Relaxed surfaces of MgGe64 (P-43m)

Miller indices refer to the conventional cell with roughly a = 11.6 Å. A slab's termination, or an adsorbate's site, needn't be the most stable one. Unless it was free, the lattice is the bulk crystal's, which may come from another functional.

A (111) slab (128 Ge and 2 Mg atoms), relaxed in RPBE with the first 64 atoms held:
130
Lattice="16.566 0 0 8.283 14.3466 0 0 0 25.5003" pbc="T T F"
Ge 0 0 10.573
Ge 4.142 0.001 10.586
Ge 12.425 0.001 10.586
Ge 2.071 3.586 10.586
Ge 6.183 3.57 10.609
Ge 10.383 3.57 10.609
Ge 14.495 3.586 10.586
Ge 8.283 7.207 10.609
Ge 12.435 7.179 10.589
Ge 16.566 7.179 10.589
Ge 20.697 7.179 10.589
Ge 6.213 10.76 10.586
Ge 10.353 10.76 10.586
Ge 14.5 10.757 10.589
Ge 18.632 10.757 10.589
Ge 16.566 14.335 10.589
Ge 2.065 1.192 11.409
Ge 6.218 1.174 11.435
Ge 10.348 1.174 11.435
Ge 14.501 1.192 11.409
Ge 4.126 4.798 11.435
Ge 12.44 4.798 11.435
Ge 16.566 4.79 11.401
Ge 6.191 8.375 11.435
Ge 10.375 8.375 11.435
Ge 14.499 8.371 11.432
Ge 18.633 8.371 11.432
Ge 8.283 11.962 11.409
Ge 12.431 11.951 11.401
Ge 16.566 11.951 11.432
Ge 20.701 11.951 11.401
Ge 8.283 4.782 11.577
Ge 2.1 1.212 13.943
Ge 14.466 1.212 13.943
Ge 16.566 4.905 13.923
Ge 8.283 11.922 13.943
Ge 12.531 11.894 13.923
Ge 20.601 11.894 13.923
Ge 6.212 1.196 13.966
Ge 10.355 1.196 13.966
Ge 4.142 4.781 13.966
Ge 12.425 4.781 13.966
Ge 6.213 8.369 13.966
Ge 10.353 8.369 13.966
Ge 14.5 8.372 13.963
Ge 18.632 8.372 13.963
Ge 16.566 11.95 13.963
Ge 8.283 4.782 14.097
Ge 4.157 2.4 14.826
Ge 8.283 2.366 14.829
Ge 12.409 2.4 14.826
Ge 16.566 2.529 14.763
Ge 6.191 5.99 14.829
Ge 10.375 5.99 14.829
Ge 14.474 5.998 14.818
Ge 18.658 5.998 14.818
Ge 8.283 9.546 14.826
Ge 12.431 9.536 14.818
Ge 20.701 9.536 14.818
Ge 16.566 9.564 14.807
Ge 10.474 13.082 14.763
Ge 22.658 13.082 14.763
Ge 14.524 13.159 14.818
Ge 18.608 13.159 14.818
Ge 16.566 9.564 6.707
Ge 4.155 2.399 6.778
Ge 12.411 2.399 6.778
Ge 8.283 9.549 6.778
Ge 8.283 2.472 6.885
Ge 6.282 5.937 6.885
Ge 10.284 5.937 6.885
Ge 16.566 2.4 7.156
Ge 10.362 13.147 7.156
Ge 22.771 13.147 7.156
Ge 14.498 5.934 7.765
Ge 18.635 5.934 7.765
Ge 12.387 9.588 7.765
Ge 20.745 9.588 7.765
Ge 14.456 13.171 7.765
Ge 18.676 13.171 7.765
Ge 0 0 7.962
Ge 4.048 0.127 8.007
Ge 12.518 0.127 8.007
Ge 8.283 0.165 8.026
Ge 2.134 3.442 8.007
Ge 14.432 3.442 8.007
Ge 6.106 3.525 7.965
Ge 10.46 3.525 7.965
Ge 4.284 7.091 8.026
Ge 12.282 7.091 8.026
Ge 8.283 7.296 7.965
Ge 16.566 7.331 8.025
Ge 14.632 10.681 8.025
Ge 18.5 10.681 8.025
Ge 6.369 10.777 8.007
Ge 10.197 10.777 8.007
Mg 8.283 4.782 8.811
Mg 0 0 15.865
Ge 16.566 9.564 17.346
Ge 3.997 2.307 17.379
Ge 12.569 2.307 17.379
Ge 16.566 2.433 17.411
Ge 8.283 2.477 17.412
Ge 14.486 5.762 17.388
Ge 18.646 5.762 17.388
Ge 6.287 5.935 17.412
Ge 10.279 5.935 17.412
Ge 8.283 9.732 17.379
Ge 12.233 9.664 17.388
Ge 20.899 9.664 17.388
Ge 10.39 13.13 17.411
Ge 22.742 13.13 17.411
Ge 14.313 13.267 17.388
Ge 18.819 13.267 17.388
Ge 12.431 7.177 17.632
Ge 20.701 7.177 17.632
Ge 16.566 14.339 17.632
Ge 16.566 7.106 17.783
Ge 14.437 10.794 17.783
Ge 18.695 10.794 17.783
Ge 6.095 3.519 18.126
Ge 10.471 3.519 18.126
Ge 8.283 7.309 18.126
Ge 0 0 18.55
Ge 4.034 0.037 18.559
Ge 12.533 0.037 18.559
Ge 2.049 3.474 18.559
Ge 14.517 3.474 18.559
Ge 6.299 10.835 18.559
Ge 10.267 10.835 18.559

A (111) slab with N added as an adsorbate (128 Ge, 2 Mg and 1 N atoms), relaxed in RPBE with the first 97 atoms held:
131
Lattice="16.566 0 0 8.283 14.3466 0 0 0 25.5003" pbc="T T F"
Ge 4.155 2.399 5.528
Ge 12.411 2.399 5.528
Ge 8.283 9.549 5.528
Ge 16.566 9.564 5.457
Ge 8.283 2.472 5.635
Ge 6.282 5.937 5.635
Ge 10.284 5.937 5.635
Ge 16.566 2.4 5.906
Ge 10.362 13.147 5.906
Ge 22.771 13.147 5.906
Ge 14.498 5.934 6.515
Ge 18.635 5.934 6.515
Ge 12.387 9.588 6.515
Ge 20.745 9.588 6.515
Ge 14.456 13.171 6.515
Ge 18.676 13.171 6.515
Ge 0 0 6.712
Ge 6.106 3.525 6.715
Ge 10.46 3.525 6.715
Ge 8.283 7.296 6.715
Ge 4.048 0.127 6.757
Ge 12.518 0.127 6.757
Ge 8.283 0.165 6.776
Ge 2.134 3.442 6.757
Ge 14.432 3.442 6.757
Ge 4.284 7.091 6.776
Ge 12.282 7.091 6.776
Ge 16.566 7.331 6.775
Ge 14.632 10.681 6.775
Ge 18.5 10.681 6.775
Ge 6.369 10.777 6.757
Ge 10.197 10.777 6.757
Mg 8.283 4.782 7.561
Ge 0 0 9.323
Ge 4.142 0.001 9.336
Ge 12.425 0.001 9.336
Ge 2.071 3.586 9.336
Ge 14.495 3.586 9.336
Ge 12.435 7.179 9.339
Ge 16.566 7.179 9.339
Ge 20.697 7.179 9.339
Ge 6.213 10.76 9.336
Ge 10.353 10.76 9.336
Ge 14.5 10.757 9.339
Ge 18.632 10.757 9.339
Ge 16.566 14.335 9.339
Ge 6.183 3.57 9.359
Ge 10.383 3.57 9.359
Ge 8.283 7.207 9.359
Ge 2.065 1.192 10.159
Ge 6.218 1.174 10.185
Ge 10.348 1.174 10.185
Ge 14.501 1.192 10.159
Ge 4.126 4.798 10.185
Ge 12.44 4.798 10.185
Ge 16.566 4.79 10.151
Ge 6.191 8.375 10.185
Ge 10.375 8.375 10.185
Ge 14.499 8.371 10.182
Ge 18.633 8.371 10.182
Ge 8.283 11.962 10.159
Ge 12.431 11.951 10.151
Ge 16.566 11.951 10.182
Ge 20.701 11.951 10.151
Ge 8.283 4.782 10.327
Ge 2.1 1.212 12.693
Ge 6.212 1.196 12.716
Ge 10.355 1.196 12.716
Ge 14.466 1.212 12.693
Ge 4.142 4.781 12.716
Ge 12.425 4.781 12.716
Ge 16.566 4.905 12.673
Ge 6.213 8.369 12.716
Ge 10.353 8.369 12.716
Ge 14.5 8.372 12.713
Ge 18.632 8.372 12.713
Ge 8.283 11.922 12.693
Ge 12.531 11.894 12.673
Ge 20.601 11.894 12.673
Ge 16.566 11.95 12.713
Ge 8.283 4.782 12.847
Ge 16.566 2.529 13.513
Ge 10.474 13.082 13.513
Ge 22.658 13.082 13.513
Ge 4.157 2.4 13.576
Ge 8.283 2.366 13.579
Ge 12.409 2.4 13.576
Ge 6.191 5.99 13.579
Ge 10.375 5.99 13.579
Ge 14.474 5.998 13.568
Ge 18.658 5.998 13.568
Ge 8.283 9.546 13.576
Ge 12.431 9.536 13.568
Ge 20.701 9.536 13.568
Ge 16.566 9.564 13.557
Ge 14.524 13.159 13.568
Ge 18.608 13.159 13.568
Mg 0.003 0.002 14.613
Ge 3.915 2.26 16.136
Ge 12.382 2.397 16.124
Ge 14.323 5.66 16.119
Ge 18.585 5.763 16.131
Ge 16.341 9.434 16.145
Ge 8.266 9.525 16.124
Ge 12.063 9.574 16.119
Ge 21.033 9.631 16.096
Ge 14.283 13.214 16.131
Ge 18.857 13.4 16.096
Ge 16.55 2.431 16.162
Ge 8.347 2.453 16.158
Ge 10.112 5.838 16.178
Ge 6.297 6.002 16.158
Ge 10.38 13.117 16.162
Ge 22.76 13.14 16.151
Ge 16.404 6.976 16.341
Ge 14.243 10.719 16.341
Ge 6.068 3.503 16.429
Ge 12.251 7.073 16.354
Ge 20.657 7.168 16.398
Ge 16.537 14.305 16.398
Ge 18.921 10.924 16.607
Ge -0.001 0 17.304
Ge 12.567 0.114 17.257
Ge 14.434 3.385 17.261
Ge 10.394 3.537 17.28
Ge 18.576 3.495 17.337
Ge 8.26 7.233 17.28
N 17.531 10.122 17.348
Ge 6.383 10.826 17.257
Ge 10.149 10.808 17.261
Ge 12.315 14.339 17.337

A (111) slab with N added as an adsorbate (128 Ge, 2 Mg and 1 N atoms), relaxed in RPBE with the first 97 atoms held:
131
Lattice="16.566 0 0 8.283 14.3466 0 0 0 25.5003" pbc="T T F"
Ge 0 0 5.7
Ge 4.034 0.037 5.691
Ge 12.533 0.037 5.691
Ge 2.049 3.474 5.691
Ge 14.517 3.474 5.691
Ge 6.299 10.835 5.691
Ge 10.267 10.835 5.691
Ge 6.095 3.519 6.124
Ge 10.471 3.519 6.124
Ge 8.283 7.309 6.124
Ge 16.566 7.106 6.467
Ge 14.437 10.794 6.467
Ge 18.695 10.794 6.467
Ge 12.431 7.177 6.618
Ge 20.701 7.177 6.618
Ge 16.566 14.339 6.618
Ge 16.566 2.433 6.839
Ge 8.283 2.477 6.838
Ge 6.287 5.935 6.838
Ge 10.279 5.935 6.838
Ge 10.39 13.13 6.839
Ge 22.742 13.13 6.839
Ge 3.997 2.307 6.871
Ge 12.569 2.307 6.871
Ge 14.486 5.762 6.862
Ge 18.646 5.762 6.862
Ge 16.566 9.564 6.904
Ge 8.283 9.732 6.871
Ge 12.233 9.664 6.862
Ge 20.899 9.664 6.862
Ge 14.313 13.267 6.862
Ge 18.819 13.267 6.862
Mg 0 0 8.385
Ge 4.157 2.4 9.425
Ge 8.283 2.366 9.421
Ge 12.409 2.4 9.425
Ge 6.191 5.99 9.421
Ge 10.375 5.99 9.421
Ge 14.474 5.998 9.432
Ge 18.658 5.998 9.432
Ge 8.283 9.546 9.425
Ge 12.431 9.536 9.432
Ge 20.701 9.536 9.432
Ge 16.566 9.564 9.443
Ge 14.524 13.159 9.432
Ge 18.608 13.159 9.432
Ge 16.566 2.529 9.487
Ge 10.474 13.082 9.487
Ge 22.658 13.082 9.487
Ge 8.283 4.782 10.153
Ge 2.1 1.212 10.308
Ge 6.212 1.196 10.284
Ge 10.355 1.196 10.284
Ge 14.466 1.212 10.308
Ge 4.142 4.781 10.284
Ge 12.425 4.781 10.284
Ge 16.566 4.905 10.327
Ge 6.213 8.369 10.284
Ge 10.353 8.369 10.284
Ge 14.5 8.372 10.287
Ge 18.632 8.372 10.287
Ge 8.283 11.922 10.308
Ge 12.531 11.894 10.327
Ge 20.601 11.894 10.327
Ge 16.566 11.95 10.287
Ge 8.283 4.782 12.673
Ge 2.065 1.192 12.842
Ge 6.218 1.174 12.816
Ge 10.348 1.174 12.816
Ge 14.501 1.192 12.842
Ge 4.126 4.798 12.816
Ge 12.44 4.798 12.816
Ge 16.566 4.79 12.849
Ge 6.191 8.375 12.816
Ge 10.375 8.375 12.816
Ge 14.499 8.371 12.818
Ge 18.633 8.371 12.818
Ge 8.283 11.962 12.842
Ge 12.431 11.951 12.849
Ge 16.566 11.951 12.818
Ge 20.701 11.951 12.849
Ge 6.183 3.57 13.641
Ge 10.383 3.57 13.641
Ge 8.283 7.207 13.641
Ge 0 0 13.678
Ge 4.142 0.001 13.665
Ge 12.425 0.001 13.665
Ge 2.071 3.586 13.665
Ge 14.495 3.586 13.665
Ge 12.435 7.179 13.661
Ge 16.566 7.179 13.661
Ge 20.697 7.179 13.661
Ge 6.213 10.76 13.665
Ge 10.353 10.76 13.665
Ge 14.5 10.757 13.661
Ge 18.632 10.757 13.661
Ge 16.566 14.335 13.661
Mg 8.28 4.802 15.43
Ge 4.007 0.094 16.247
Ge 8.244 0.145 16.224
Ge 12.411 0.185 16.24
Ge 2.14 3.411 16.239
Ge 14.487 3.356 16.196
Ge 4.411 7.109 16.225
Ge 12.124 7.252 16.231
Ge 16.816 7.303 16.198
Ge 14.524 10.636 16.218
Ge 18.421 10.65 16.232
Ge 6.32 10.73 16.236
Ge 10.068 11.005 16.24
Ge 0.12 0.09 16.28
Ge 6.114 3.533 16.283
Ge 10.448 3.535 16.293
Ge 8.279 7.332 16.275
Ge 18.822 5.901 16.382
Ge 12.163 9.741 16.355
Ge 20.676 9.59 16.507
Ge 14.409 13.135 16.45
Ge 18.622 13.131 16.51
Ge 22.8 13.215 16.53
Ge 14.895 5.804 16.719
N 13.757 7.096 17.085
Ge 16.573 2.429 17.236
Ge 10.231 5.967 17.339
Ge 4.169 2.377 17.433
Ge 8.276 2.463 17.356
Ge 6.342 5.949 17.387
Ge 10.344 13.223 17.379
Ge 12.437 2.458 17.481
Ge 16.483 9.506 17.53
Ge 8.282 9.6 17.462

A (111) slab with N added as an adsorbate (128 Ge, 2 Mg and 1 N atoms), relaxed in RPBE with the first 97 atoms held:
131
Lattice="16.566 0 0 8.283 14.3466 0 0 0 25.5003" pbc="T T F"
Ge 0 0 5.7
Ge 4.034 0.037 5.691
Ge 12.533 0.037 5.691
Ge 2.049 3.474 5.691
Ge 14.517 3.474 5.691
Ge 6.299 10.835 5.691
Ge 10.267 10.835 5.691
Ge 6.095 3.519 6.124
Ge 10.471 3.519 6.124
Ge 8.283 7.309 6.124
Ge 16.566 7.106 6.467
Ge 14.437 10.794 6.467
Ge 18.695 10.794 6.467
Ge 12.431 7.177 6.618
Ge 20.701 7.177 6.618
Ge 16.566 14.339 6.618
Ge 16.566 2.433 6.839
Ge 8.283 2.477 6.838
Ge 6.287 5.935 6.838
Ge 10.279 5.935 6.838
Ge 10.39 13.13 6.839
Ge 22.742 13.13 6.839
Ge 3.997 2.307 6.871
Ge 12.569 2.307 6.871
Ge 14.486 5.762 6.862
Ge 18.646 5.762 6.862
Ge 16.566 9.564 6.904
Ge 8.283 9.732 6.871
Ge 12.233 9.664 6.862
Ge 20.899 9.664 6.862
Ge 14.313 13.267 6.862
Ge 18.819 13.267 6.862
Mg 0 0 8.385
Ge 4.157 2.4 9.425
Ge 8.283 2.366 9.421
Ge 12.409 2.4 9.425
Ge 6.191 5.99 9.421
Ge 10.375 5.99 9.421
Ge 14.474 5.998 9.432
Ge 18.658 5.998 9.432
Ge 8.283 9.546 9.425
Ge 12.431 9.536 9.432
Ge 20.701 9.536 9.432
Ge 16.566 9.564 9.443
Ge 14.524 13.159 9.432
Ge 18.608 13.159 9.432
Ge 16.566 2.529 9.487
Ge 10.474 13.082 9.487
Ge 22.658 13.082 9.487
Ge 8.283 4.782 10.153
Ge 2.1 1.212 10.308
Ge 6.212 1.196 10.284
Ge 10.355 1.196 10.284
Ge 14.466 1.212 10.308
Ge 4.142 4.781 10.284
Ge 12.425 4.781 10.284
Ge 16.566 4.905 10.327
Ge 6.213 8.369 10.284
Ge 10.353 8.369 10.284
Ge 14.5 8.372 10.287
Ge 18.632 8.372 10.287
Ge 8.283 11.922 10.308
Ge 12.531 11.894 10.327
Ge 20.601 11.894 10.327
Ge 16.566 11.95 10.287
Ge 8.283 4.782 12.673
Ge 2.065 1.192 12.842
Ge 6.218 1.174 12.816
Ge 10.348 1.174 12.816
Ge 14.501 1.192 12.842
Ge 4.126 4.798 12.816
Ge 12.44 4.798 12.816
Ge 16.566 4.79 12.849
Ge 6.191 8.375 12.816
Ge 10.375 8.375 12.816
Ge 14.499 8.371 12.818
Ge 18.633 8.371 12.818
Ge 8.283 11.962 12.842
Ge 12.431 11.951 12.849
Ge 16.566 11.951 12.818
Ge 20.701 11.951 12.849
Ge 6.183 3.57 13.641
Ge 10.383 3.57 13.641
Ge 8.283 7.207 13.641
Ge 0 0 13.678
Ge 4.142 0.001 13.665
Ge 12.425 0.001 13.665
Ge 2.071 3.586 13.665
Ge 14.495 3.586 13.665
Ge 12.435 7.179 13.661
Ge 16.566 7.179 13.661
Ge 20.697 7.179 13.661
Ge 6.213 10.76 13.665
Ge 10.353 10.76 13.665
Ge 14.5 10.757 13.661
Ge 18.632 10.757 13.661
Ge 16.566 14.335 13.661
Mg 8.381 4.835 15.451
Ge 5.715 3.308 16.103
Ge 3.992 0.052 16.233
Ge 12.47 0.187 16.24
Ge 2.037 3.425 16.235
Ge 14.559 3.455 16.223
Ge 12.405 7.161 16.213
Ge 16.657 7.343 16.222
Ge 6.4 10.699 16.24
Ge 18.532 10.694 16.222
Ge 14.691 10.752 16.222
Ge 10.276 10.882 16.223
Ge 0.137 0.076 16.287
Ge 8.263 0.337 16.261
Ge 10.603 3.606 16.28
Ge 4.424 6.973 16.26
Ge 8.425 7.374 16.279
Ge 14.592 5.944 16.474
Ge 18.712 5.91 16.489
Ge 20.773 9.513 16.523
Ge 12.447 9.663 16.472
Ge 14.482 13.25 16.488
Ge 18.634 13.224 16.522
Ge 22.834 13.179 16.546
N 7.174 4.134 16.961
Ge 10.412 6.01 17.335
Ge 16.559 2.406 17.372
Ge 10.369 13.139 17.375
Ge 3.975 2.297 17.529
Ge 12.528 2.47 17.456
Ge 8.407 9.611 17.454
Ge 16.606 9.585 17.541
Ge 8.494 2.742 17.682
Ge 6.625 5.971 17.683

A (111) slab (128 Ge and 2 Mg atoms), relaxed in RPBE with the first 97 atoms held:
130
Lattice="16.566 0 0 8.283 14.3466 0 0 0 25.5003" pbc="T T F"
Ge 0 0 5.7
Ge 4.034 0.037 5.691
Ge 12.533 0.037 5.691
Ge 2.049 3.474 5.691
Ge 14.517 3.474 5.691
Ge 6.299 10.835 5.691
Ge 10.267 10.835 5.691
Ge 6.095 3.519 6.124
Ge 10.471 3.519 6.124
Ge 8.283 7.309 6.124
Ge 16.566 7.106 6.467
Ge 14.437 10.794 6.467
Ge 18.695 10.794 6.467
Ge 12.431 7.177 6.618
Ge 20.701 7.177 6.618
Ge 16.566 14.339 6.618
Ge 16.566 2.433 6.839
Ge 8.283 2.477 6.838
Ge 6.287 5.935 6.838
Ge 10.279 5.935 6.838
Ge 10.39 13.13 6.839
Ge 22.742 13.13 6.839
Ge 3.997 2.307 6.871
Ge 12.569 2.307 6.871
Ge 14.486 5.762 6.862
Ge 18.646 5.762 6.862
Ge 16.566 9.564 6.904
Ge 8.283 9.732 6.871
Ge 12.233 9.664 6.862
Ge 20.899 9.664 6.862
Ge 14.313 13.267 6.862
Ge 18.819 13.267 6.862
Mg 0 0 8.385
Ge 4.157 2.4 9.425
Ge 8.283 2.366 9.421
Ge 12.409 2.4 9.425
Ge 6.191 5.99 9.421
Ge 10.375 5.99 9.421
Ge 14.474 5.998 9.432
Ge 18.658 5.998 9.432
Ge 8.283 9.546 9.425
Ge 12.431 9.536 9.432
Ge 20.701 9.536 9.432
Ge 16.566 9.564 9.443
Ge 14.524 13.159 9.432
Ge 18.608 13.159 9.432
Ge 16.566 2.529 9.487
Ge 10.474 13.082 9.487
Ge 22.658 13.082 9.487
Ge 8.283 4.782 10.153
Ge 2.1 1.212 10.308
Ge 6.212 1.196 10.284
Ge 10.355 1.196 10.284
Ge 14.466 1.212 10.308
Ge 4.142 4.781 10.284
Ge 12.425 4.781 10.284
Ge 16.566 4.905 10.327
Ge 6.213 8.369 10.284
Ge 10.353 8.369 10.284
Ge 14.5 8.372 10.287
Ge 18.632 8.372 10.287
Ge 8.283 11.922 10.308
Ge 12.531 11.894 10.327
Ge 20.601 11.894 10.327
Ge 16.566 11.95 10.287
Ge 8.283 4.782 12.673
Ge 2.065 1.192 12.842
Ge 6.218 1.174 12.816
Ge 10.348 1.174 12.816
Ge 14.501 1.192 12.842
Ge 4.126 4.798 12.816
Ge 12.44 4.798 12.816
Ge 16.566 4.79 12.849
Ge 6.191 8.375 12.816
Ge 10.375 8.375 12.816
Ge 14.499 8.371 12.818
Ge 18.633 8.371 12.818
Ge 8.283 11.962 12.842
Ge 12.431 11.951 12.849
Ge 16.566 11.951 12.818
Ge 20.701 11.951 12.849
Ge 6.183 3.57 13.641
Ge 10.383 3.57 13.641
Ge 8.283 7.207 13.641
Ge 0 0 13.678
Ge 4.142 0.001 13.665
Ge 12.425 0.001 13.665
Ge 2.071 3.586 13.665
Ge 14.495 3.586 13.665
Ge 12.435 7.179 13.661
Ge 16.566 7.179 13.661
Ge 20.697 7.179 13.661
Ge 6.213 10.76 13.665
Ge 10.353 10.76 13.665
Ge 14.5 10.757 13.661
Ge 18.632 10.757 13.661
Ge 16.566 14.335 13.661
Mg 8.268 4.772 15.427
Ge 3.987 0.092 16.247
Ge 8.259 0.164 16.226
Ge 12.435 0.158 16.24
Ge 2.073 3.406 16.247
Ge 14.488 3.424 16.235
Ge 4.272 7.07 16.226
Ge 12.291 7.096 16.222
Ge 16.565 7.317 16.221
Ge 6.354 10.69 16.24
Ge 14.619 10.687 16.22
Ge 18.469 10.663 16.226
Ge 10.21 10.835 16.235
Ge 0.125 0.072 16.286
Ge 6.089 3.515 16.28
Ge 10.446 3.52 16.283
Ge 8.273 7.285 16.282
Ge 14.5 5.915 16.47
Ge 18.624 5.896 16.459
Ge 12.373 9.599 16.47
Ge 20.695 9.561 16.499
Ge 18.628 13.141 16.499
Ge 14.418 13.18 16.46
Ge 22.818 13.174 16.526
Ge 16.55 2.415 17.327
Ge 10.286 5.938 17.347
Ge 10.366 13.125 17.327
Ge 4.128 2.383 17.424
Ge 8.267 2.47 17.368
Ge 6.274 5.924 17.367
Ge 12.431 2.446 17.459
Ge 8.334 9.542 17.457
Ge 16.541 9.55 17.545

A (111) slab with CO added as an adsorbate (1 C, 128 Ge, 2 Mg and 1 O atoms), relaxed in RPBE with the first 97 atoms held:
132
Lattice="16.566 0 0 8.283 14.3466 0 0 0 25.5003" pbc="T T F"
Ge 0 0 5.7
Ge 4.034 0.037 5.691
Ge 12.533 0.037 5.691
Ge 2.049 3.474 5.691
Ge 14.517 3.474 5.691
Ge 6.299 10.835 5.691
Ge 10.267 10.835 5.691
Ge 6.095 3.519 6.124
Ge 10.471 3.519 6.124
Ge 8.283 7.309 6.124
Ge 16.566 7.106 6.467
Ge 14.437 10.794 6.467
Ge 18.695 10.794 6.467
Ge 12.431 7.177 6.618
Ge 20.701 7.177 6.618
Ge 16.566 14.339 6.618
Ge 16.566 2.433 6.839
Ge 8.283 2.477 6.838
Ge 6.287 5.935 6.838
Ge 10.279 5.935 6.838
Ge 10.39 13.13 6.839
Ge 22.742 13.13 6.839
Ge 3.997 2.307 6.871
Ge 12.569 2.307 6.871
Ge 14.486 5.762 6.862
Ge 18.646 5.762 6.862
Ge 16.566 9.564 6.904
Ge 8.283 9.732 6.871
Ge 12.233 9.664 6.862
Ge 20.899 9.664 6.862
Ge 14.313 13.267 6.862
Ge 18.819 13.267 6.862
Mg 0 0 8.385
Ge 4.157 2.4 9.425
Ge 8.283 2.366 9.421
Ge 12.409 2.4 9.425
Ge 6.191 5.99 9.421
Ge 10.375 5.99 9.421
Ge 14.474 5.998 9.432
Ge 18.658 5.998 9.432
Ge 8.283 9.546 9.425
Ge 12.431 9.536 9.432
Ge 20.701 9.536 9.432
Ge 16.566 9.564 9.443
Ge 14.524 13.159 9.432
Ge 18.608 13.159 9.432
Ge 16.566 2.529 9.487
Ge 10.474 13.082 9.487
Ge 22.658 13.082 9.487
Ge 8.283 4.782 10.153
Ge 2.1 1.212 10.308
Ge 6.212 1.196 10.284
Ge 10.355 1.196 10.284
Ge 14.466 1.212 10.308
Ge 4.142 4.781 10.284
Ge 12.425 4.781 10.284
Ge 16.566 4.905 10.327
Ge 6.213 8.369 10.284
Ge 10.353 8.369 10.284
Ge 14.5 8.372 10.287
Ge 18.632 8.372 10.287
Ge 8.283 11.922 10.308
Ge 12.531 11.894 10.327
Ge 20.601 11.894 10.327
Ge 16.566 11.95 10.287
Ge 8.283 4.782 12.673
Ge 2.065 1.192 12.842
Ge 6.218 1.174 12.816
Ge 10.348 1.174 12.816
Ge 14.501 1.192 12.842
Ge 4.126 4.798 12.816
Ge 12.44 4.798 12.816
Ge 16.566 4.79 12.849
Ge 6.191 8.375 12.816
Ge 10.375 8.375 12.816
Ge 14.499 8.371 12.818
Ge 18.633 8.371 12.818
Ge 8.283 11.962 12.842
Ge 12.431 11.951 12.849
Ge 16.566 11.951 12.818
Ge 20.701 11.951 12.849
Ge 6.183 3.57 13.641
Ge 10.383 3.57 13.641
Ge 8.283 7.207 13.641
Ge 0 0 13.678
Ge 4.142 0.001 13.665
Ge 12.425 0.001 13.665
Ge 2.071 3.586 13.665
Ge 14.495 3.586 13.665
Ge 12.435 7.179 13.661
Ge 16.566 7.179 13.661
Ge 20.697 7.179 13.661
Ge 6.213 10.76 13.665
Ge 10.353 10.76 13.665
Ge 14.5 10.757 13.661
Ge 18.632 10.757 13.661
Ge 16.566 14.335 13.661
Mg 8.28 4.773 15.432
Ge 4.117 0.158 16.245
Ge 8.28 0.173 16.229
Ge 12.447 0.16 16.245
Ge 2.063 3.358 16.199
Ge 14.501 3.407 16.239
Ge 4.328 7.107 16.205
Ge 12.28 7.068 16.223
Ge 16.503 7.343 16.203
Ge 6.351 10.689 16.232
Ge 10.213 10.677 16.236
Ge 14.642 10.674 16.223
Ge 18.477 10.671 16.226
Ge 16.565 0.15 16.281
Ge 6.105 3.513 16.28
Ge 10.456 3.518 16.283
Ge 8.273 7.285 16.29
Ge 14.483 5.891 16.483
Ge 12.43 9.552 16.534
Ge 14.484 13.151 16.548
Ge 18.643 13.151 16.518
Ge 18.622 5.92 16.598
Ge 20.699 9.576 16.553
Ge 10.35 13.135 16.656
Ge 22.778 13.141 16.687
Ge 8.281 2.474 17.376
Ge 16.57 2.46 17.42
Ge 6.276 5.921 17.381
Ge 10.28 5.931 17.372
Ge 4.118 2.442 17.461
Ge 12.438 2.441 17.464
Ge 8.277 9.528 17.513
Ge 16.554 9.552 17.553
C 18.645 6 18.604
O 18.657 6.028 19.756
